Relaxed structures: Pm-3m BaSnO3(100) on I4mm BaSrTi2O6(110) [perovskite (100)]

2 cells of BaSnO3(100) on 1 of BaSrTi2O6(110), with [01-1] along [1-11]; the film is strained by −3.9% and −4.4% in the plane and +3.1% along its normal. The learned potential PET-MAD placed the film on the substrate, for up to three pairs of terminations. DFT then relaxed up to 6 Å on each side of the interface, with the rest of the substrate held and the rest of the film rigid, and the same atoms of each slab alone.

The interface (15 Ba, 60 O, 10 Sn, 5 Sr and 10 Ti atoms), relaxed in r2SCAN+rVV10:
100
Lattice="5.5915 0 0 -0.0288 5.5914 0 0 0 53.76" pbc="T T F"
O 2.719 0.034 7.467
Ba 2.768 2.816 7.457
O 5.54 2.867 7.467
Sr 0 0.008 7.742
Ti 2.793 0.007 9.364
O 4.146 1.434 9.376
O 1.347 1.451 9.392
Ti -0.013 2.805 9.364
O 1.335 4.23 9.408
O 4.117 4.235 9.389
Ba 5.572 0.024 11.422
O 2.752 0.059 11.395
Sr 2.778 2.807 11.417
O 5.513 2.838 11.395
O 4.134 1.45 13.346
O 1.331 1.457 13.351
Ti -0.013 2.795 13.351
O 1.324 4.246 13.356
O 4.112 4.253 13.351
Ti 2.768 5.59 13.351
O 2.739 0.049 15.323
Sr 5.584 0.007 15.323
Ba 2.758 2.819 15.323
O 5.528 2.852 15.323
O 1.331 1.457 17.294
O 4.134 1.45 17.299
Ti -0.013 2.795 17.294
O 1.324 4.246 17.289
O 4.112 4.253 17.294
Ti 2.768 5.59 17.294
Ba 5.568 0.024 19.266
O 2.747 0.056 19.266
Sr 2.774 2.803 19.266
O 5.521 2.845 19.266
O 1.334 1.469 21.23
O 4.143 1.466 21.228
Ti 5.562 2.765 21.233
O 1.337 4.258 21.236
O 4.116 4.265 21.235
Ti 2.751 5.56 21.232
O 2.747 0.054 23.204
Ba 2.751 2.807 23.197
O 5.534 2.866 23.203
Sr 5.539 5.58 23.211
O 4.17 1.443 25.155
O 1.331 1.464 25.157
Ti 5.555 2.759 25.171
O 1.317 4.282 25.155
O 4.12 4.268 25.155
Ti 2.744 5.558 25.17
O 2.756 0.044 27.163
Ba 5.557 0.022 27.165
Ba 2.746 2.819 27.166
O 5.536 2.839 27.162
Sn 2.758 0.035 29.3
O 1.204 1.284 29.302
O 3.995 1.585 29.301
Sn 5.539 2.83 29.301
O 1.492 4.076 29.297
O 4.281 4.377 29.304
O 2.757 0.035 31.423
Ba 5.553 0.035 31.438
Ba 2.743 2.831 31.436
O 5.54 2.832 31.423
Sn 2.757 0.035 33.545
O 1.352 1.433 33.545
O 4.148 1.433 33.545
Sn 5.539 2.831 33.545
O 1.338 4.229 33.545
O 4.133 4.229 33.545
O 2.757 0.035 35.67
Ba 5.553 0.035 35.67
Ba 2.743 2.831 35.67
O 5.539 2.831 35.67
Sn 2.757 0.035 37.795
O 1.352 1.433 37.795
O 4.148 1.433 37.795
Sn 5.539 2.831 37.795
O 1.338 4.229 37.795
O 4.133 4.229 37.795
O 2.757 0.035 39.919
Ba 5.553 0.035 39.919
Ba 2.743 2.831 39.919
O 5.539 2.831 39.919
Sn 2.759 0.034 42.031
O 1.353 1.431 42.037
O 4.15 1.432 42.04
Sn 5.54 2.83 42.031
O 1.34 4.227 42.04
O 4.134 4.227 42.037
O 2.758 0.033 44.149
O 5.54 2.829 44.149
Ba 5.554 0.034 44.2
Ba 2.744 2.829 44.2
Sn 2.76 0.033 46.223
Sn 5.541 2.829 46.223
O 1.352 1.428 46.263
O 4.152 1.429 46.304
O 1.341 4.225 46.304
O 4.133 4.223 46.263

The strained slab of Pm-3m BaSnO3(100) alone (10 Ba, 30 O and 10 Sn atoms), relaxed in r2SCAN+rVV10:
50
Lattice="5.5915 0 0 -0.0288 5.5914 0 0 0 33.6" pbc="T T F"
O 2.758 0.034 7.242
O 5.539 2.829 7.242
Ba 5.553 0.034 7.253
Ba 2.744 2.83 7.258
Sn 2.757 0.034 9.329
O 1.108 1.187 9.344
O 3.898 1.68 9.349
Sn 5.539 2.83 9.329
O 1.588 3.979 9.348
O 4.377 4.473 9.344
O 2.757 0.035 11.473
Ba 5.553 0.035 11.512
Ba 2.743 2.83 11.512
O 5.538 2.83 11.473
Sn 2.757 0.035 13.604
O 1.352 1.433 13.604
O 4.147 1.433 13.604
Sn 5.538 2.831 13.604
O 1.337 4.229 13.604
O 4.133 4.229 13.604
O 2.757 0.035 15.729
Ba 5.553 0.035 15.729
Ba 2.742 2.831 15.729
O 5.538 2.831 15.729
Sn 2.757 0.035 17.853
O 1.352 1.433 17.853
O 4.147 1.433 17.853
Sn 5.538 2.831 17.853
O 1.337 4.229 17.853
O 4.133 4.229 17.853
O 2.757 0.035 19.978
Ba 5.553 0.035 19.978
Ba 2.742 2.831 19.978
O 5.538 2.831 19.978
Sn 2.758 0.034 22.09
O 1.353 1.431 22.095
O 4.149 1.431 22.099
Sn 5.54 2.829 22.09
O 1.339 4.227 22.099
O 4.134 4.227 22.095
O 2.758 0.033 24.208
O 5.539 2.829 24.208
Ba 5.553 0.034 24.259
Ba 2.743 2.829 24.259
Sn 2.759 0.033 26.282
O 1.351 1.428 26.322
Sn 5.54 2.829 26.282
O 4.133 4.223 26.322
O 4.151 1.429 26.363
O 1.341 4.225 26.363

The interface (15 Ba, 60 O, 10 Sn, 5 Sr and 10 Ti atoms), relaxed in r2SCAN+rVV10:
100
Lattice="5.5915 0 0 -0.0288 5.5914 0 0 0 53.76" pbc="T T F"
O 4.052 1.434 7.422
O 1.283 1.476 7.429
O 1.266 4.208 7.417
O 4.03 4.243 7.435
Ti 2.86 0.03 7.535
Ti 0.057 2.826 7.533
Ba 5.584 0.033 9.336
Sr 2.8 2.828 9.256
O 2.732 0.042 9.393
O 5.501 2.837 9.392
Ti 2.846 0.019 11.386
O 1.295 1.448 11.377
O 4.104 1.436 11.359
Ti 0.034 2.813 11.386
O 1.292 4.233 11.375
O 4.089 4.255 11.365
O 2.739 0.049 13.331
Sr 5.584 0.007 13.331
Ba 2.758 2.819 13.331
O 5.528 2.852 13.331
O 1.331 1.457 15.303
O 4.134 1.45 15.308
Ti -0.013 2.795 15.303
O 1.324 4.246 15.298
O 4.112 4.253 15.303
Ti 2.768 5.59 15.303
Ba 5.568 0.024 17.275
O 2.747 0.056 17.275
Sr 2.774 2.803 17.275
O 5.521 2.845 17.275
O 1.331 1.457 19.247
O 4.134 1.45 19.242
Ti -0.013 2.795 19.247
O 4.112 4.253 19.247
Ti 2.768 5.59 19.247
O 1.324 4.246 19.252
O 2.745 0.051 21.213
Ba 2.753 2.814 21.207
O 5.53 2.859 21.213
Sr 5.548 5.589 21.207
O 1.315 1.447 23.17
O 4.128 1.483 23.189
Ti 5.554 2.765 23.185
O 1.355 4.242 23.18
O 4.136 4.284 23.171
Ti 2.746 5.562 23.185
Ba 5.555 0.026 25.14
O 2.752 0.061 25.145
Sr 2.751 2.806 25.1
O 5.538 2.843 25.146
O 1.585 1.676 27.179
O 3.894 3.996 27.167
Sn 2.755 0.04 27.251
O 4.359 1.227 27.279
Sn 5.537 2.836 27.251
O 1.121 4.448 27.289
O 2.758 0.041 29.381
Ba 5.55 0.043 29.4
Ba 2.74 2.838 29.368
O 5.533 2.838 29.38
Sn 2.755 0.043 31.511
O 1.191 1.282 31.512
O 3.983 1.602 31.513
Sn 5.536 2.838 31.511
O 1.498 4.074 31.511
O 4.289 4.396 31.514
O 2.754 0.043 33.639
Ba 5.55 0.043 33.639
Ba 2.74 2.838 33.639
O 5.536 2.838 33.639
Sn 2.754 0.043 35.764
O 1.349 1.441 35.764
O 4.145 1.441 35.764
Sn 5.536 2.838 35.764
O 1.335 4.236 35.764
O 4.131 4.236 35.764
O 2.754 0.043 37.888
Ba 5.55 0.043 37.888
Ba 2.74 2.838 37.888
O 5.536 2.838 37.888
Sn 2.754 0.043 40.013
O 1.349 1.441 40.013
O 4.145 1.441 40.013
Sn 5.536 2.838 40.013
O 1.335 4.236 40.013
O 4.131 4.236 40.013
O 2.754 0.042 42.131
Ba 5.549 0.042 42.113
Ba 2.739 2.837 42.113
O 5.535 2.838 42.131
O 1.35 1.438 44.247
O 4.146 1.438 44.244
O 1.336 4.234 44.244
O 4.131 4.234 44.247
Sn 2.755 0.041 44.263
Sn 5.537 2.837 44.263
Ba 5.553 0.043 46.29
Ba 2.743 2.838 46.29
O 2.756 0.04 46.353
O 5.537 2.836 46.353

The strained slab of Pm-3m BaSnO3(100) alone (10 Ba, 30 O and 10 Sn atoms), relaxed in r2SCAN+rVV10:
50
Lattice="5.5915 0 0 -0.0288 5.5914 0 0 0 33.6" pbc="T T F"
O 3.959 1.625 7.231
O 1.52 4.052 7.228
Sn 2.753 0.043 7.33
O 1.169 1.26 7.265
Sn 5.535 2.839 7.33
O 4.308 4.416 7.267
O 2.753 0.043 9.409
Ba 5.549 0.044 9.372
Ba 2.739 2.839 9.359
O 5.535 2.839 9.41
Sn 2.753 0.044 11.54
O 4.324 1.263 11.529
O 1.524 1.619 11.53
Sn 5.534 2.84 11.54
O 3.953 4.06 11.529
O 1.153 4.417 11.53
O 2.752 0.045 13.665
Ba 5.548 0.045 13.665
Ba 2.738 2.84 13.665
O 5.534 2.84 13.665
Sn 2.752 0.045 15.789
O 1.347 1.443 15.789
O 4.143 1.443 15.789
Sn 5.534 2.84 15.789
O 1.333 4.238 15.789
O 4.129 4.238 15.789
O 2.752 0.045 17.914
Ba 5.548 0.045 17.914
Ba 2.738 2.84 17.914
O 5.534 2.84 17.914
Sn 2.752 0.045 20.039
O 1.347 1.443 20.039
O 4.143 1.443 20.039
Sn 5.534 2.84 20.039
O 1.333 4.238 20.039
O 4.129 4.238 20.039
Ba 5.547 0.044 22.139
Ba 2.737 2.839 22.139
O 2.752 0.044 22.157
O 5.534 2.84 22.157
Sn 2.753 0.043 24.289
O 1.348 1.44 24.273
O 4.144 1.44 24.27
Sn 5.535 2.839 24.289
O 1.334 4.236 24.27
O 4.129 4.236 24.273
Ba 5.551 0.045 26.316
Ba 2.741 2.841 26.316
O 2.754 0.042 26.379
O 5.535 2.838 26.379

The interface (15 Ba, 60 O, 10 Sn, 5 Sr and 10 Ti atoms), relaxed in r2SCAN+rVV10:
100
Lattice="5.5915 0 0 -0.0288 5.5914 0 0 0 53.76" pbc="T T F"
O 2.719 0.034 7.33
Ba 2.768 2.816 7.319
O 5.54 2.867 7.33
Sr 0 0.008 7.605
Ti 2.793 0.007 9.227
O 4.146 1.434 9.238
Ti -0.013 2.805 9.227
O 1.347 1.451 9.255
O 1.335 4.23 9.271
O 4.117 4.235 9.252
Ba 5.572 0.024 11.284
O 2.752 0.059 11.257
Sr 2.778 2.807 11.28
O 5.513 2.838 11.258
O 1.331 1.457 13.213
O 4.134 1.45 13.208
Ti -0.013 2.795 13.213
O 1.324 4.246 13.219
O 4.112 4.253 13.213
Ti 2.768 5.59 13.213
O 2.739 0.049 15.185
Sr 5.584 0.007 15.185
Ba 2.758 2.819 15.185
O 5.528 2.852 15.185
O 1.331 1.457 17.157
O 4.134 1.45 17.162
Ti -0.013 2.795 17.157
O 1.324 4.246 17.152
O 4.112 4.253 17.157
Ti 2.768 5.59 17.157
Ba 5.568 0.024 19.129
O 2.747 0.056 19.129
Sr 2.774 2.803 19.129
O 5.521 2.845 19.129
Ti 2.844 0.035 21.09
O 1.308 1.443 21.113
O 4.099 1.443 21.077
Ti 0.035 2.832 21.09
O 1.312 4.215 21.083
O 4.103 4.253 21.111
O 2.704 0.029 23.064
Sr 0.037 0.084 23.104
O 5.517 2.81 23.066
Ba 2.779 2.854 23.098
O 4.165 1.323 24.852
O 1.235 4.238 24.867
Ti 2.873 0.135 24.992
Ti 0.047 2.944 24.992
O 1.345 1.424 25.199
O 4.068 4.162 25.207
O 5.449 2.741 27.014
O 2.664 5.562 27.016
Sn 1.232 1.312 27.352
Sn 4.012 4.108 27.363
O 2.618 2.728 27.623
O 5.423 5.502 27.618
O 1.236 1.318 29.477
Ba 4.032 1.318 29.47
Ba 1.221 4.113 29.468
O 4.019 4.117 29.48
O 5.291 0.069 31.632
Sn 1.237 1.319 31.605
O 2.775 2.571 31.63
O 5.567 2.861 31.579
Sn 4.018 4.115 31.607
O 2.47 5.369 31.58
O 1.237 1.32 33.731
Ba 4.033 1.32 33.731
Ba 1.222 4.116 33.731
O 4.018 4.116 33.731
Sn 1.237 1.32 35.856
O 2.627 2.718 35.856
O 5.423 2.718 35.856
Sn 4.018 4.116 35.856
O 2.613 5.514 35.856
O 5.409 5.514 35.856
O 1.237 1.32 37.98
Ba 4.033 1.32 37.98
Ba 1.222 4.116 37.98
O 4.018 4.116 37.98
Sn 1.237 1.32 40.105
O 2.627 2.718 40.105
O 5.423 2.718 40.105
Sn 4.018 4.116 40.105
O 2.613 5.514 40.105
O 5.409 5.514 40.105
O 1.237 1.32 42.224
Ba 4.032 1.319 42.205
Ba 1.221 4.115 42.205
O 4.018 4.116 42.224
O 2.629 2.716 44.336
O 5.424 2.716 44.339
O 2.614 5.511 44.339
O 5.41 5.512 44.336
Sn 1.238 1.318 44.355
Sn 4.019 4.114 44.355
O 1.238 1.317 46.445
Ba 4.035 1.32 46.382
Ba 1.225 4.116 46.382
O 4.019 4.113 46.445
